Sc2BiO4Br (P4/mmm)

The formula and the starting structure were drawn at random, so another structure may well be more stable.

Method
The geometry is from PBEsol (Quantum ESPRESSO, 80 Ry cutoff) under symmetry constraints. Single-point runs followed with the hybrid HSEsol (VASP) and r2SCAN (VASP). Values from the machine-learned potential MACE-MPA-0 follow a separate relaxation.

Computing times, on virtual CPUs of a shared server
Method | k-points | One run
PBEsol (Quantum ESPRESSO) | 6×6×3 | 2.2 min on 4 CPUs
r2SCAN (VASP) | 6×6×3 | not given
HSEsol (VASP) | 4×4×2 | not given
MACE-MPA-0 | n/a | under 1 s on 1 CPU
One run is the wall time to compute the 8-atom cell from scratch, at fixed geometry with those k-points, plus any analysis of its bands, orbitals and charges, which differs between methods.

Spin-orbit coupling is left out of the properties listed below, though the crystal holds Bi. The formation energy's elemental references include the Br2 molecule.

Structure
data_Sc2BiO4Br
_symmetry_space_group_name_H-M 'P4/mmm'
_symmetry_Int_Tables_number 123
_cell_length_a 3.887
_cell_length_b 3.887
_cell_length_c 9.52
_cell_angle_alpha 90
_cell_angle_beta 90
_cell_angle_gamma 90
loop_
_atom_site_label
_atom_site_fract_x
_atom_site_fract_y
_atom_site_fract_z
O1 0 0.5 0.3433
Sc1 0 0 0.2749
Br1 0 0 0
Bi1 0.5 0.5 0.5

Sc has 1 Br at 2.62 and 4 O at 2.05 Å; Bi has 8 O at 2.45 Å.

Stability
At 0 K, PBEsol in the program VASP finds a vibration that is very soft or unstable.

Properties
Property | Method and value
Band gap (eV) | PBEsol gives 2.22, HSEsol gives 3.42, r2SCAN gives 2.55
Formation energy (eV/atom) | PBEsol gives −2.470, MACE-MPA-0 gives −2.552
Volume per atom (Å³) | PBEsol gives 17.98, MACE-MPA-0 gives 18.61
Bulk modulus (GPa) | MACE-MPA-0 gives 83
Harmonic-mean electron mass (m_e) | r2SCAN gives 0.850
Harmonic-mean hole mass (m_e) | r2SCAN gives 1.27
Shear modulus (GPa) | MACE-MPA-0 gives 26

In PBEsol the gap is indirect; the valence edge is mainly O p and Bi s; the conduction edge is mainly Sc d.